Relaxed surfaces of Y2Ti3O8Cl2 (Pbcn)

Miller indices refer to the conventional cell with roughly a = 14.6 Å, b = 11.3 Å, c = 5.0 Å. A slab's termination, or an adsorbate's site, needn't be the most stable one. Unless it was free, the lattice is the bulk crystal's, which may come from another functional.

A (110) slab (16 Cl, 64 O, 24 Ti and 16 Y atoms), relaxed in r2SCAN:
120
Lattice="4.9342 0 0 0 18.6588 0 0 0 33.4591" pbc="T T F"
Cl 2.284 0.755 7.39
Cl 0.183 10.084 7.39
O 1.523 7.282 8.397
Y 2.646 9.084 8.354
O 0.944 16.612 8.397
Y 4.755 18.414 8.354
Cl 4.737 2.303 9.254
Cl 2.664 11.632 9.254
O 4.153 8.513 9.819
O 3.249 17.842 9.819
O 4.579 5.651 9.881
Ti 0.715 7.2 9.94
O 2.822 14.98 9.881
Ti 1.752 16.529 9.94
O 1.669 9.008 10.405
O 0.798 18.337 10.405
Y 2.262 1.472 10.561
Y 0.205 10.801 10.561
O 2.171 6.553 11.15
O 0.296 15.882 11.15
O 2.788 3.678 11.273
O 4.613 13.007 11.273
Ti 3.702 5.297 11.382
Ti 3.7 14.626 11.382
Ti 3.155 8.399 11.541
Ti 4.246 17.729 11.541
O 4.641 7.186 12.015
O 2.761 16.515 12.015
O 3.623 0.658 12.086
O 3.778 9.988 12.086
O 1.143 1.948 12.391
O 1.324 11.277 12.391
O 0.306 4.756 12.536
O 2.161 14.086 12.536
Ti 1.821 3.517 12.978
Ti 0.646 12.846 12.978
Ti 1.21 6.639 13.122
Ti 1.257 15.968 13.122
O 2.147 8.229 13.208
O 0.32 17.559 13.208
O 2.758 5.364 13.349
O 4.643 14.694 13.349
Y 4.784 1.117 14.001
Y 2.617 10.447 14.001
O 3.33 2.935 14.057
O 4.071 12.264 14.057
Ti 4.286 4.592 14.423
Ti 3.115 13.921 14.423
O 0.863 3.387 14.663
O 0.336 6.284 14.696
O 1.604 12.716 14.663
O 2.131 15.613 14.696
Cl 2.342 0.345 15.075
Cl 0.125 9.674 15.075
O 3.649 4.706 16.084
O 3.752 14.036 16.084
Y 2.33 2.93 16.414
Y 0.137 12.26 16.414
Cl 2.349 7.658 16.611
Cl 0.118 16.988 16.611
Cl 4.816 1.671 16.848
Cl 2.585 11.001 16.848
Y 4.797 6.399 17.045
Y 2.604 15.729 17.045
O 1.182 4.623 17.375
O 1.285 13.953 17.375
Cl 4.81 8.984 18.384
Cl 2.592 18.314 18.384
O 2.803 3.046 18.763
O 3.33 5.943 18.797
O 4.598 12.375 18.763
O 4.071 15.272 18.797
Ti 1.819 4.737 19.036
Ti 0.648 14.067 19.036
O 0.863 6.394 19.402
O 1.604 15.724 19.402
Y 2.317 8.212 19.459
Y 0.15 17.541 19.459
O 0.291 3.965 20.11
O 2.176 13.295 20.11
O 4.614 1.1 20.251
Ti 3.677 2.69 20.337
O 2.787 10.429 20.251
Ti 3.724 12.02 20.337
Ti 4.288 5.813 20.481
Ti 3.113 15.142 20.481
O 2.773 4.573 20.923
O 4.628 13.902 20.923
O 3.61 7.382 21.068
O 3.791 16.711 21.068
O 2.173 2.144 21.444
O 1.156 8.671 21.373
O 0.294 11.473 21.444
O 1.311 18.001 21.373
Ti 0.688 0.93 21.918
Ti 1.779 10.259 21.918
Ti 1.235 4.033 22.077
Ti 1.232 13.362 22.077
O 0.321 5.652 22.187
O 2.146 14.981 22.187
O 4.638 2.776 22.309
O 2.763 12.106 22.309
Y 4.729 7.858 22.898
Y 2.672 17.187 22.898
O 4.137 0.321 23.054
O 3.265 9.651 23.054
Ti 3.182 2.13 23.519
Ti 4.219 11.459 23.519
O 1.686 0.816 23.64
O 2.112 3.678 23.578
O 0.781 10.146 23.64
O 0.355 13.008 23.578
Cl 2.27 7.027 24.205
Cl 0.197 16.356 24.205
Y 0.179 0.245 25.105
O 3.99 2.047 25.062
Y 2.288 9.574 25.105
O 3.411 11.376 25.062
Cl 4.751 8.575 26.069
Cl 2.65 17.904 26.069

A (010) slab (8 Cl, 32 O, 12 Ti and 8 Y atoms), relaxed in r2SCAN:
60
Lattice="4.9342 0 0 0 14.9211 0 0 0 25.5108" pbc="T T F"
O 0.955 4.091 7.676
O 1.512 10.83 7.676
O 2.827 6.259 7.883
O 4.574 8.663 7.883
Cl 2.377 1.278 8.418
Cl 0.09 13.643 8.418
Y 4.8 2.612 8.702
Y 2.602 12.309 8.702
Ti 1.775 5.084 8.858
Ti 3.701 7.461 8.885
Ti 0.692 9.837 8.858
O 0.311 6.318 9.463
O 2.156 8.603 9.463
O 3.275 3.939 9.562
O 4.126 10.982 9.562
O 0.821 3.914 10.321
O 1.646 11.007 10.321
O 2.764 6.332 10.523
O 4.637 8.589 10.523
Ti 4.264 5.094 10.833
Ti 3.138 9.827 10.833
Cl 4.834 1.179 11.012
Cl 2.567 13.743 11.012
Ti 1.234 7.461 11.061
Y 2.295 2.593 11.51
Y 0.172 12.328 11.51
O 0.334 6.221 12.105
O 2.133 8.7 12.105
O 3.64 4.15 12.25
O 3.761 10.771 12.25
O 1.173 3.31 13.261
O 1.294 11.611 13.261
O 2.801 1.239 13.406
O 4.6 13.682 13.406
Y 4.763 4.868 14.001
Y 2.639 10.053 14.001
Ti 3.701 0 14.449
Cl 2.367 6.282 14.499
Cl 0.1 8.639 14.499
Ti 1.797 2.366 14.678
Ti 0.671 12.555 14.678
O 0.297 1.128 14.987
O 2.17 13.793 14.987
O 3.288 3.547 15.189
O 4.113 11.374 15.189
O 0.808 3.521 15.949
O 1.659 11.4 15.949
O 2.778 1.143 16.048
O 4.623 13.778 16.048
Ti 1.234 0 16.625
Ti 4.242 2.377 16.653
Ti 3.159 12.544 16.653
Y 2.333 4.848 16.809
Y 0.134 10.073 16.809
Cl 4.844 6.183 17.093
Cl 2.557 8.738 17.093
O 0.36 1.202 17.628
O 2.107 13.719 17.628
O 3.422 3.37 17.835
O 3.979 11.551 17.835
